Relaxed structures from a DFT study of the reaction BH3(g) → BH2* + H* (dissociative adsorption) at two neighbouring atoms of a step's edge (bare Si and bare Si) on otherwise H-covered Si(001)-2×1 with unrebonded SB steps

They can include metastable forms and reference structures, such as a clean host or a free molecule. Learned potentials proposed many of the starting structures, and made any amorphous part.

A slab (BH101Si204), relaxed in r2SCAN+rVV10 with the first 128 atoms held:
306
Lattice="15.3748 0 0 0 30.7495 0 0 0 25" pbc="T T F"
H 1.922 0.789 6
H 5.766 0.789 6
H 9.609 0.789 6
H 13.453 0.789 6
H 1.922 3.055 6
H 5.766 3.055 6
H 9.609 3.055 6
H 13.453 3.055 6
H 1.922 4.633 6
H 5.766 4.633 6
H 9.609 4.633 6
H 13.453 4.633 6
H 1.922 6.899 6
H 5.766 6.899 6
H 9.609 6.899 6
H 13.453 6.899 6
H 1.922 8.476 6
H 5.766 8.476 6
H 9.609 8.476 6
H 13.453 8.476 6
H 1.922 10.742 6
H 5.766 10.742 6
H 9.609 10.742 6
H 13.453 10.742 6
H 1.922 12.32 6
H 5.766 12.32 6
H 9.609 12.32 6
H 13.453 12.32 6
H 1.922 14.586 6
H 5.766 14.586 6
H 9.609 14.586 6
H 13.453 14.586 6
H 1.922 16.164 6
H 5.766 16.164 6
H 9.609 16.164 6
H 13.453 16.164 6
H 1.922 18.43 6
H 5.766 18.43 6
H 9.609 18.43 6
H 13.453 18.43 6
H 1.922 20.007 6
H 5.766 20.007 6
H 9.609 20.007 6
H 13.453 20.007 6
H 1.922 22.273 6
H 5.766 22.273 6
H 9.609 22.273 6
H 13.453 22.273 6
H 1.922 23.851 6
H 5.766 23.851 6
H 9.609 23.851 6
H 13.453 23.851 6
H 1.922 26.117 6
H 5.766 26.117 6
H 9.609 26.117 6
H 13.453 26.117 6
H 1.922 27.695 6
H 5.766 27.695 6
H 9.609 27.695 6
H 13.453 27.695 6
H 1.922 29.961 6
H 5.766 29.961 6
H 9.609 29.961 6
H 13.453 29.961 6
Si 1.922 1.922 6.968
Si 5.766 1.922 6.968
Si 9.609 1.922 6.968
Si 13.453 1.922 6.968
Si 1.922 5.766 6.968
Si 5.766 5.766 6.968
Si 9.609 5.766 6.968
Si 13.453 5.766 6.968
Si 1.922 9.609 6.968
Si 5.766 9.609 6.968
Si 9.609 9.609 6.968
Si 13.453 9.609 6.968
Si 1.922 13.453 6.968
Si 5.766 13.453 6.968
Si 9.609 13.453 6.968
Si 13.453 13.453 6.968
Si 1.922 17.297 6.968
Si 5.766 17.297 6.968
Si 9.609 17.297 6.968
Si 13.453 17.297 6.968
Si 1.922 21.14 6.968
Si 5.766 21.14 6.968
Si 9.609 21.14 6.968
Si 13.453 21.14 6.968
Si 1.922 24.984 6.968
Si 5.766 24.984 6.968
Si 9.609 24.984 6.968
Si 13.453 24.984 6.968
Si 1.922 28.828 6.968
Si 5.766 28.828 6.968
Si 9.609 28.828 6.968
Si 13.453 28.828 6.968
Si 0 1.922 8.327
Si 3.844 1.922 8.327
Si 7.687 1.922 8.327
Si 11.531 1.922 8.327
Si 0 5.766 8.327
Si 3.844 5.766 8.327
Si 7.687 5.766 8.327
Si 11.531 5.766 8.327
Si 0 9.609 8.327
Si 3.844 9.609 8.327
Si 7.687 9.609 8.327
Si 11.531 9.609 8.327
Si 0 13.453 8.327
Si 3.844 13.453 8.327
Si 7.687 13.453 8.327
Si 11.531 13.453 8.327
Si 0 17.297 8.327
Si 3.844 17.297 8.327
Si 7.687 17.297 8.327
Si 11.531 17.297 8.327
Si 0 21.14 8.327
Si 3.844 21.14 8.327
Si 7.687 21.14 8.327
Si 11.531 21.14 8.327
Si 0 24.984 8.327
Si 3.844 24.984 8.327
Si 7.687 24.984 8.327
Si 11.531 24.984 8.327
Si 0 28.828 8.327
Si 3.844 28.828 8.327
Si 7.687 28.828 8.327
Si 11.531 28.828 8.327
Si 0 0.002 9.624
Si 3.844 0.002 9.624
Si 7.687 0.002 9.624
Si 11.531 0.002 9.624
Si 0 7.686 9.624
Si 3.844 7.686 9.625
Si 7.687 7.686 9.624
Si 11.531 7.686 9.624
Si 0 3.845 9.747
Si 3.843 3.844 9.746
Si 7.689 3.845 9.747
Si 11.53 3.845 9.746
Si 3.86 11.513 9.713
Si 7.668 11.514 9.712
Si 11.548 11.514 9.714
Si 15.36 11.514 9.711
Si 3.863 15.372 9.686
Si 7.667 15.371 9.685
Si 11.55 15.37 9.687
Si 15.356 15.372 9.685
Si 3.878 19.218 9.682
Si 7.654 19.218 9.683
Si 11.565 19.218 9.682
Si 15.341 19.218 9.682
Si 3.864 23.065 9.687
Si 7.668 23.065 9.687
Si 11.551 23.065 9.687
Si 15.355 23.065 9.687
Si 3.861 26.923 9.715
Si 7.671 26.923 9.715
Si 11.548 26.923 9.715
Si 15.358 26.923 9.715
Si 1.922 0.021 10.932
Si 5.766 0.007 10.933
Si 9.609 0.022 10.932
Si 13.453 0.008 10.932
Si 1.922 7.667 10.933
Si 5.766 7.682 10.933
Si 9.609 7.67 10.932
Si 13.453 7.684 10.932
Si 9.606 11.449 11.049
Si 1.921 15.327 10.994
Si 9.607 15.322 10.994
Si 1.922 19.218 10.953
Si 9.61 19.214 10.954
Si 1.922 23.109 10.995
Si 9.61 23.107 10.996
Si 1.922 11.444 11.051
Si 5.764 11.518 11.138
Si 13.457 11.524 11.135
Si 5.764 15.386 11.097
Si 13.455 15.383 11.096
Si 5.766 19.217 11.125
Si 13.453 19.216 11.125
Si 5.766 23.05 11.101
Si 13.453 23.05 11.1
Si 5.766 26.918 11.141
Si 13.453 26.918 11.141
Si 1.922 26.993 11.053
Si 9.61 26.993 11.054
Si 1.922 3.844 11.154
Si 5.766 3.845 11.152
Si 9.611 3.848 11.157
Si 13.451 3.847 11.154
Si 1.919 13.383 12.334
Si 9.597 13.382 12.341
Si 1.923 17.286 12.268
Si 9.61 17.28 12.267
Si 1.922 21.149 12.268
Si 9.61 21.146 12.269
Si 1.922 25.054 12.335
Si 9.61 25.053 12.336
Si 1.922 1.831 12.416
Si 5.766 1.826 12.411
Si 9.61 1.833 12.417
Si 13.453 1.827 12.412
Si 1.922 5.857 12.417
Si 5.766 5.863 12.412
Si 9.611 5.863 12.421
Si 13.451 5.869 12.416
Si 1.922 9.489 12.399
Si 5.765 9.504 12.407
Si 9.605 9.496 12.395
Si 13.457 9.51 12.402
Si 1.922 28.949 12.399
Si 5.766 28.935 12.408
Si 13.453 28.935 12.407
Si 9.609 28.95 12.399
Si 5.76 13.481 12.49
Si 13.457 13.483 12.493
Si 5.766 17.292 12.522
Si 13.456 17.289 12.519
Si 5.766 21.14 12.523
Si 13.454 21.139 12.522
Si 5.766 24.954 12.497
Si 13.453 24.954 12.496
Si -0.001 1.21 13.629
Si 3.845 1.21 13.628
Si 7.687 1.211 13.629
Si 11.532 1.21 13.629
Si 0 6.481 13.63
Si 3.845 6.478 13.629
Si 7.686 6.482 13.631
Si 11.532 6.492 13.636
Si 0 8.893 13.624
Si 3.843 8.89 13.624
Si 7.688 8.894 13.625
Si 11.531 8.91 13.616
Si 0 29.548 13.624
Si 3.843 29.548 13.624
Si 7.688 29.549 13.624
Si 11.531 29.548 13.624
Si 11.465 13.414 13.757
Si 0.07 13.476 13.771
Si 3.77 13.478 13.766
Si 7.743 13.468 13.771
Si 0.112 17.295 13.761
Si 3.733 17.296 13.761
Si 7.799 17.288 13.762
Si 11.425 17.28 13.758
Si 0.112 21.137 13.761
Si 3.733 21.137 13.761
Si 7.799 21.132 13.762
Si 11.421 21.127 13.762
Si 11.461 24.949 13.77
Si 0.071 24.955 13.769
Si 3.773 24.955 13.769
Si 7.759 24.952 13.77
H 7.744 12.249 14.637
H 0.091 12.258 14.64
H 3.756 12.261 14.637
H 0.087 26.172 14.641
H 3.757 26.172 14.641
H 7.776 26.167 14.644
H 11.444 26.162 14.647
H 3.847 1.738 15.025
H 7.684 1.739 15.026
H 11.535 1.738 15.026
H 15.372 1.739 15.025
H 3.847 5.95 15.026
H 7.684 5.954 15.027
H 11.534 5.971 15.035
H 15.372 5.953 15.027
H 0.005 9.425 15.018
H 3.836 9.42 15.019
H 7.697 9.426 15.019
H 11.525 9.463 15.007
Si 0.716 15.384 14.997
Si 3.127 15.385 14.996
Si 8.397 15.371 14.995
Si 10.806 15.357 14.979
Si 0.718 19.216 14.979
Si 3.126 19.216 14.979
Si 8.407 19.208 14.98
Si 10.814 19.201 14.98
Si 0.717 23.047 14.996
Si 3.128 23.048 14.996
Si 8.404 23.042 14.996
Si 10.816 23.039 14.996
H 0.008 29.018 15.019
H 3.836 29.018 15.019
H 7.696 29.019 15.019
H 11.523 29.018 15.019
B 11.391 12.215 15.329
H 10.333 11.904 15.79
H 12.386 11.932 15.926
H 0.18 15.405 16.39
H 3.665 15.403 16.388
H 7.874 15.398 16.392
H 11.341 15.376 16.374
H 0.182 19.217 16.372
H 3.662 19.217 16.372
H 7.872 19.21 16.374
H 11.351 19.207 16.373
H 0.18 23.029 16.389
H 3.664 23.03 16.389
H 7.869 23.026 16.389
H 11.351 23.024 16.389

A slab (BH101Si204), relaxed in r2SCAN+rVV10 with the first 128 atoms held:
306
Lattice="15.3748 0 0 0 30.7495 0 0 0 25" pbc="T T F"
H 1.922 0.789 6
H 5.766 0.789 6
H 9.609 0.789 6
H 13.453 0.789 6
H 1.922 3.055 6
H 5.766 3.055 6
H 9.609 3.055 6
H 13.453 3.055 6
H 1.922 4.633 6
H 5.766 4.633 6
H 9.609 4.633 6
H 13.453 4.633 6
H 1.922 6.899 6
H 5.766 6.899 6
H 9.609 6.899 6
H 13.453 6.899 6
H 1.922 8.476 6
H 5.766 8.476 6
H 9.609 8.476 6
H 13.453 8.476 6
H 1.922 10.742 6
H 5.766 10.742 6
H 9.609 10.742 6
H 13.453 10.742 6
H 1.922 12.32 6
H 5.766 12.32 6
H 9.609 12.32 6
H 13.453 12.32 6
H 1.922 14.586 6
H 5.766 14.586 6
H 9.609 14.586 6
H 13.453 14.586 6
H 1.922 16.164 6
H 5.766 16.164 6
H 9.609 16.164 6
H 13.453 16.164 6
H 1.922 18.43 6
H 5.766 18.43 6
H 9.609 18.43 6
H 13.453 18.43 6
H 1.922 20.007 6
H 5.766 20.007 6
H 9.609 20.007 6
H 13.453 20.007 6
H 1.922 22.273 6
H 5.766 22.273 6
H 9.609 22.273 6
H 13.453 22.273 6
H 1.922 23.851 6
H 5.766 23.851 6
H 9.609 23.851 6
H 13.453 23.851 6
H 1.922 26.117 6
H 5.766 26.117 6
H 9.609 26.117 6
H 13.453 26.117 6
H 1.922 27.695 6
H 5.766 27.695 6
H 9.609 27.695 6
H 13.453 27.695 6
H 1.922 29.961 6
H 5.766 29.961 6
H 9.609 29.961 6
H 13.453 29.961 6
Si 1.922 1.922 6.968
Si 5.766 1.922 6.968
Si 9.609 1.922 6.968
Si 13.453 1.922 6.968
Si 1.922 5.766 6.968
Si 5.766 5.766 6.968
Si 9.609 5.766 6.968
Si 13.453 5.766 6.968
Si 1.922 9.609 6.968
Si 5.766 9.609 6.968
Si 9.609 9.609 6.968
Si 13.453 9.609 6.968
Si 1.922 13.453 6.968
Si 5.766 13.453 6.968
Si 9.609 13.453 6.968
Si 13.453 13.453 6.968
Si 1.922 17.297 6.968
Si 5.766 17.297 6.968
Si 9.609 17.297 6.968
Si 13.453 17.297 6.968
Si 1.922 21.14 6.968
Si 5.766 21.14 6.968
Si 9.609 21.14 6.968
Si 13.453 21.14 6.968
Si 1.922 24.984 6.968
Si 5.766 24.984 6.968
Si 9.609 24.984 6.968
Si 13.453 24.984 6.968
Si 1.922 28.828 6.968
Si 5.766 28.828 6.968
Si 9.609 28.828 6.968
Si 13.453 28.828 6.968
Si 0 1.922 8.327
Si 3.844 1.922 8.327
Si 7.687 1.922 8.327
Si 11.531 1.922 8.327
Si 0 5.766 8.327
Si 3.844 5.766 8.327
Si 7.687 5.766 8.327
Si 11.531 5.766 8.327
Si 0 9.609 8.327
Si 3.844 9.609 8.327
Si 7.687 9.609 8.327
Si 11.531 9.609 8.327
Si 0 13.453 8.327
Si 3.844 13.453 8.327
Si 7.687 13.453 8.327
Si 11.531 13.453 8.327
Si 0 17.297 8.327
Si 3.844 17.297 8.327
Si 7.687 17.297 8.327
Si 11.531 17.297 8.327
Si 0 21.14 8.327
Si 3.844 21.14 8.327
Si 7.687 21.14 8.327
Si 11.531 21.14 8.327
Si 0 24.984 8.327
Si 3.844 24.984 8.327
Si 7.687 24.984 8.327
Si 11.531 24.984 8.327
Si 0 28.828 8.327
Si 3.844 28.828 8.327
Si 7.687 28.828 8.327
Si 11.531 28.828 8.327
Si 0.001 0.001 9.624
Si 3.844 0.002 9.624
Si 7.688 0.001 9.624
Si 11.531 0.001 9.624
Si 0.006 7.685 9.622
Si 3.848 7.686 9.625
Si 7.689 7.685 9.622
Si 11.535 7.683 9.622
Si 0.007 3.84 9.74
Si 3.845 3.843 9.744
Si 7.686 3.841 9.741
Si 11.532 3.841 9.743
Si 3.864 11.513 9.716
Si 7.686 11.515 9.728
Si 11.544 11.513 9.719
Si 15.357 11.512 9.718
Si 3.857 15.374 9.684
Si 7.667 15.371 9.691
Si 11.542 15.369 9.695
Si 15.346 15.371 9.69
Si 3.875 19.22 9.681
Si 7.648 19.221 9.679
Si 11.564 19.22 9.68
Si 15.341 19.221 9.68
Si 3.862 23.066 9.685
Si 7.665 23.067 9.685
Si 11.551 23.066 9.685
Si 15.354 23.066 9.686
Si 3.86 26.924 9.713
Si 7.669 26.924 9.713
Si 11.548 26.924 9.713
Si 15.358 26.924 9.713
Si 1.922 0.02 10.932
Si 5.766 0.007 10.932
Si 9.609 0.017 10.932
Si 13.453 0.002 10.932
Si 1.927 7.665 10.932
Si 5.77 7.683 10.934
Si 9.612 7.65 10.926
Si 13.459 7.667 10.927
Si 9.604 19.231 10.945
Si 1.916 15.329 10.994
Si 9.603 15.332 11.018
Si 1.92 19.22 10.953
Si 1.92 23.111 10.994
Si 9.607 23.117 10.989
Si 9.608 26.997 11.048
Si 9.606 3.829 11.144
Si 13.462 3.827 11.138
Si 1.923 11.441 11.054
Si 9.625 11.44 11.088
Si 5.771 11.522 11.144
Si 13.446 11.497 11.144
Si 5.758 15.399 11.094
Si 13.443 15.38 11.112
Si 5.762 19.226 11.124
Si 13.454 19.225 11.12
Si 5.763 23.056 11.098
Si 13.453 23.056 11.098
Si 5.764 26.922 11.138
Si 13.454 26.92 11.138
Si 1.922 26.994 11.051
Si 1.926 3.841 11.152
Si 5.767 3.843 11.15
Si 1.915 13.382 12.333
Si 1.917 17.289 12.267
Si 9.603 17.311 12.267
Si 1.919 21.152 12.268
Si 9.605 21.163 12.264
Si 1.92 25.056 12.334
Si 9.606 25.061 12.329
Si 1.923 1.83 12.416
Si 5.766 1.826 12.411
Si 9.609 1.825 12.414
Si 13.455 1.819 12.409
Si 9.607 5.834 12.401
Si 13.471 5.836 12.391
Si 1.93 5.853 12.414
Si 5.771 5.861 12.41
Si 1.928 9.484 12.401
Si 5.777 9.503 12.412
Si 9.63 9.456 12.406
Si 13.457 9.477 12.411
Si 9.612 13.386 12.387
Si 1.923 28.949 12.399
Si 5.765 28.935 12.407
Si 9.609 28.948 12.4
Si 13.454 28.932 12.408
Si 5.755 13.498 12.485
Si 13.444 13.458 12.499
Si 5.76 17.305 12.52
Si 13.451 17.307 12.518
Si 13.451 21.15 12.52
Si 5.762 21.151 12.52
Si 5.762 24.961 12.493
Si 13.452 24.96 12.494
Si 0 1.208 13.628
Si 3.845 1.21 13.629
Si 7.687 1.209 13.628
Si 11.533 1.209 13.626
Si 11.545 6.409 13.6
Si 0.005 6.464 13.624
Si 3.851 6.476 13.628
Si 7.695 6.468 13.626
Si 11.549 8.802 13.618
Si 0.007 8.875 13.623
Si 3.852 8.888 13.624
Si 7.701 8.88 13.627
Si 0.001 29.546 13.624
Si 3.844 29.548 13.624
Si 7.688 29.547 13.624
Si 11.531 29.547 13.623
Si 11.419 17.382 13.749
Si 0.065 13.478 13.771
Si 3.767 13.486 13.765
Si 7.725 13.508 13.788
Si 11.496 13.57 13.838
Si 0.106 17.303 13.76
Si 3.728 17.302 13.76
Si 7.792 17.324 13.76
Si 0.108 21.143 13.76
Si 3.73 21.143 13.761
Si 7.795 21.159 13.758
Si 11.416 21.183 13.756
Si 0.069 24.96 13.768
Si 3.771 24.96 13.768
Si 7.755 24.971 13.763
Si 11.458 24.985 13.763
H 10.428 11.045 14.5
H 0.089 12.264 14.648
H 3.76 12.268 14.635
H 0.087 26.178 14.639
H 3.753 26.178 14.639
H 7.772 26.193 14.628
H 11.442 26.216 14.615
H 7.66 12.301 14.667
B 10.552 12.174 14.84
H 3.847 1.738 15.025
H 7.686 1.738 15.025
H 11.536 1.739 15.022
H 15.371 1.737 15.024
H 3.852 5.947 15.024
H 7.692 5.934 15.021
H 11.547 5.879 14.996
H 15.373 5.932 15.019
H 11.569 9.251 15.038
H 0.01 9.403 15.02
H 3.84 9.416 15.02
H 7.713 9.411 15.022
Si 0.708 15.391 14.993
Si 3.12 15.391 14.994
Si 8.409 15.424 14.994
Si 10.821 15.499 14.979
Si 0.715 19.223 14.979
Si 3.122 19.223 14.979
Si 8.4 19.245 14.979
Si 10.806 19.279 14.98
Si 0.714 23.053 14.996
Si 3.125 23.053 14.996
Si 8.401 23.069 14.995
Si 10.811 23.086 14.995
H 0.009 29.016 15.019
H 3.837 29.018 15.019
H 7.694 29.017 15.019
H 11.523 29.019 15.019
H 9.917 12.537 15.788
H 0.172 15.409 16.386
H 3.654 15.407 16.388
H 7.883 15.448 16.391
H 11.341 15.504 16.379
H 0.178 19.222 16.372
H 3.659 19.221 16.372
H 7.861 19.245 16.372
H 11.349 19.259 16.37
H 0.178 23.034 16.388
H 3.661 23.034 16.389
H 7.863 23.047 16.387
H 11.35 23.053 16.387

A slab (BH101Si204, net moment 2 μB), relaxed in r2SCAN+rVV10 with the first 128 atoms held:
306
Lattice="15.3748 0 0 0 30.7495 0 0 0 25" pbc="T T F"
H 1.922 0.789 6
H 5.766 0.789 6
H 9.609 0.789 6
H 13.453 0.789 6
H 1.922 3.055 6
H 5.766 3.055 6
H 9.609 3.055 6
H 13.453 3.055 6
H 1.922 4.633 6
H 5.766 4.633 6
H 9.609 4.633 6
H 13.453 4.633 6
H 1.922 6.899 6
H 5.766 6.899 6
H 9.609 6.899 6
H 13.453 6.899 6
H 1.922 8.476 6
H 5.766 8.476 6
H 9.609 8.476 6
H 13.453 8.476 6
H 1.922 10.742 6
H 5.766 10.742 6
H 9.609 10.742 6
H 13.453 10.742 6
H 1.922 12.32 6
H 5.766 12.32 6
H 9.609 12.32 6
H 13.453 12.32 6
H 1.922 14.586 6
H 5.766 14.586 6
H 9.609 14.586 6
H 13.453 14.586 6
H 1.922 16.164 6
H 5.766 16.164 6
H 9.609 16.164 6
H 13.453 16.164 6
H 1.922 18.43 6
H 5.766 18.43 6
H 9.609 18.43 6
H 13.453 18.43 6
H 1.922 20.007 6
H 5.766 20.007 6
H 9.609 20.007 6
H 13.453 20.007 6
H 1.922 22.273 6
H 5.766 22.273 6
H 9.609 22.273 6
H 13.453 22.273 6
H 1.922 23.851 6
H 5.766 23.851 6
H 9.609 23.851 6
H 13.453 23.851 6
H 1.922 26.117 6
H 5.766 26.117 6
H 9.609 26.117 6
H 13.453 26.117 6
H 1.922 27.695 6
H 5.766 27.695 6
H 9.609 27.695 6
H 13.453 27.695 6
H 1.922 29.961 6
H 5.766 29.961 6
H 9.609 29.961 6
H 13.453 29.961 6
Si 1.922 1.922 6.968
Si 5.766 1.922 6.968
Si 9.609 1.922 6.968
Si 13.453 1.922 6.968
Si 1.922 5.766 6.968
Si 5.766 5.766 6.968
Si 9.609 5.766 6.968
Si 13.453 5.766 6.968
Si 1.922 9.609 6.968
Si 5.766 9.609 6.968
Si 9.609 9.609 6.968
Si 13.453 9.609 6.968
Si 1.922 13.453 6.968
Si 5.766 13.453 6.968
Si 9.609 13.453 6.968
Si 13.453 13.453 6.968
Si 1.922 17.297 6.968
Si 5.766 17.297 6.968
Si 9.609 17.297 6.968
Si 13.453 17.297 6.968
Si 1.922 21.14 6.968
Si 5.766 21.14 6.968
Si 9.609 21.14 6.968
Si 13.453 21.14 6.968
Si 1.922 24.984 6.968
Si 5.766 24.984 6.968
Si 9.609 24.984 6.968
Si 13.453 24.984 6.968
Si 1.922 28.828 6.968
Si 5.766 28.828 6.968
Si 9.609 28.828 6.968
Si 13.453 28.828 6.968
Si 0 1.922 8.327
Si 3.844 1.922 8.327
Si 7.687 1.922 8.327
Si 11.531 1.922 8.327
Si 0 5.766 8.327
Si 3.844 5.766 8.327
Si 7.687 5.766 8.327
Si 11.531 5.766 8.327
Si 0 9.609 8.327
Si 3.844 9.609 8.327
Si 7.687 9.609 8.327
Si 11.531 9.609 8.327
Si 0 13.453 8.327
Si 3.844 13.453 8.327
Si 7.687 13.453 8.327
Si 11.531 13.453 8.327
Si 0 17.297 8.327
Si 3.844 17.297 8.327
Si 7.687 17.297 8.327
Si 11.531 17.297 8.327
Si 0 21.14 8.327
Si 3.844 21.14 8.327
Si 7.687 21.14 8.327
Si 11.531 21.14 8.327
Si 0 24.984 8.327
Si 3.844 24.984 8.327
Si 7.687 24.984 8.327
Si 11.531 24.984 8.327
Si 0 28.828 8.327
Si 3.844 28.828 8.327
Si 7.687 28.828 8.327
Si 11.531 28.828 8.327
Si 0 0.002 9.624
Si 3.843 0.002 9.624
Si 7.687 0.001 9.624
Si 11.531 0.002 9.624
Si 0 7.686 9.625
Si 3.845 7.686 9.626
Si 7.688 7.686 9.626
Si 11.529 7.686 9.626
Si 0 3.844 9.746
Si 3.841 3.842 9.743
Si 7.688 3.843 9.745
Si 11.533 3.842 9.743
Si 3.863 11.512 9.718
Si 7.671 11.513 9.717
Si 11.543 11.512 9.72
Si 15.358 11.514 9.716
Si 3.859 15.373 9.683
Si 7.664 15.373 9.682
Si 11.557 15.371 9.685
Si 15.357 15.372 9.685
Si 3.877 19.219 9.682
Si 7.654 19.218 9.683
Si 11.567 19.218 9.682
Si 15.341 19.218 9.682
Si 3.864 23.065 9.686
Si 7.667 23.065 9.686
Si 11.552 23.065 9.686
Si 15.355 23.065 9.686
Si 3.861 26.923 9.714
Si 7.67 26.923 9.714
Si 11.548 26.923 9.714
Si 15.358 26.923 9.714
Si 1.922 0.021 10.932
Si 5.765 0.005 10.932
Si 9.609 0.019 10.932
Si 13.453 0.006 10.932
Si 1.922 7.666 10.932
Si 5.766 7.681 10.936
Si 9.608 7.667 10.936
Si 13.452 7.68 10.932
Si 1.922 15.327 10.996
Si 9.611 15.336 10.982
Si 1.922 19.218 10.954
Si 9.611 19.22 10.954
Si 1.922 23.109 10.995
Si 9.609 23.111 10.993
Si 5.762 3.838 11.145
Si 9.613 3.839 11.148
Si 1.922 11.442 11.055
Si 9.603 11.438 11.063
Si 5.77 11.511 11.147
Si 13.451 11.514 11.141
Si 5.762 15.393 11.091
Si 13.456 15.384 11.101
Si 5.765 19.221 11.124
Si 13.454 19.217 11.126
Si 5.765 23.053 11.099
Si 13.453 23.051 11.1
Si 5.765 26.919 11.14
Si 13.453 26.919 11.14
Si 1.922 26.994 11.052
Si 9.609 26.994 11.052
Si 1.921 3.843 11.153
Si 13.453 3.844 11.152
Si 1.924 13.383 12.336
Si 9.612 13.392 12.33
Si 1.922 17.286 12.268
Si 9.615 17.285 12.268
Si 1.922 21.15 12.268
Si 9.61 21.152 12.268
Si 1.922 25.055 12.334
Si 9.61 25.055 12.334
Si 1.922 1.831 12.416
Si 5.765 1.824 12.41
Si 9.61 1.83 12.415
Si 13.453 1.825 12.411
Si 9.615 5.848 12.41
Si 1.921 5.856 12.416
Si 5.76 5.852 12.404
Si 13.452 5.862 12.412
Si 1.923 9.486 12.401
Si 5.772 9.494 12.425
Si 9.602 9.48 12.416
Si 13.451 9.5 12.409
Si 1.922 28.949 12.399
Si 5.765 28.934 12.408
Si 9.609 28.949 12.4
Si 13.453 28.935 12.408
Si 5.756 13.489 12.485
Si 13.456 13.474 12.501
Si 5.76 17.297 12.52
Si 13.455 17.292 12.524
Si 5.764 21.145 12.522
Si 13.454 21.142 12.522
Si 5.765 24.957 12.496
Si 13.453 24.956 12.495
Si -0.001 1.21 13.628
Si 3.844 1.21 13.628
Si 7.687 1.211 13.627
Si 11.532 1.209 13.628
Si 7.686 6.441 13.616
Si -0.001 6.476 13.629
Si 3.845 6.473 13.628
Si 11.531 6.478 13.631
Si 7.687 8.848 13.644
Si 0 8.888 13.624
Si 3.842 8.885 13.63
Si 11.531 8.892 13.631
Si 0 29.548 13.624
Si 3.843 29.548 13.624
Si 7.688 29.548 13.624
Si 11.531 29.548 13.624
Si 7.754 13.548 13.732
Si 11.457 13.524 13.739
Si 7.797 17.316 13.749
Si 0.074 13.478 13.773
Si 3.774 13.48 13.773
Si 0.113 17.297 13.763
Si 3.731 17.297 13.764
Si 11.423 17.3 13.764
Si 0.111 21.139 13.762
Si 3.732 21.14 13.762
Si 7.798 21.147 13.758
Si 11.421 21.144 13.76
Si 0.071 24.957 13.769
Si 3.772 24.957 13.769
Si 7.758 24.961 13.767
Si 11.461 24.96 13.768
H 7.702 11.549 14.127
H 0.095 12.261 14.644
H 3.76 12.258 14.637
H 0.087 26.174 14.64
H 3.756 26.175 14.64
H 7.775 26.179 14.638
H 11.444 26.178 14.638
H 3.848 1.738 15.025
H 7.684 1.739 15.024
H 11.534 1.738 15.025
H 15.371 1.738 15.025
H 3.848 5.94 15.023
H 7.683 5.905 15.01
H 11.533 5.945 15.025
H 15.372 5.947 15.025
H 0.007 9.417 15.02
H 3.83 9.412 15.026
H 11.528 9.424 15.025
Si 0.718 15.387 15
Si 3.129 15.386 15.001
Si 8.423 15.422 15.01
Si 10.823 15.387 15.01
Si 0.719 19.219 14.98
Si 3.126 19.219 14.98
Si 8.409 19.23 14.98
Si 10.815 19.225 14.98
Si 0.716 23.05 14.996
Si 3.127 23.05 14.997
Si 8.405 23.055 14.997
Si 10.815 23.054 14.997
H 0.008 29.018 15.019
H 3.835 29.017 15.019
H 7.695 29.019 15.019
H 11.524 29.017 15.019
H 7.693 9.299 15.064
B 7.794 12.096 15.24
H 8.883 12.046 15.736
H 6.786 12.116 15.881
H 0.18 15.408 16.392
H 3.666 15.408 16.393
H 7.852 15.408 16.386
H 11.366 15.413 16.399
H 0.182 19.219 16.373
H 3.663 19.22 16.373
H 7.866 19.22 16.371
H 11.35 19.224 16.373
H 0.18 23.031 16.389
H 3.664 23.031 16.389
H 7.867 23.033 16.389
H 11.352 23.033 16.389
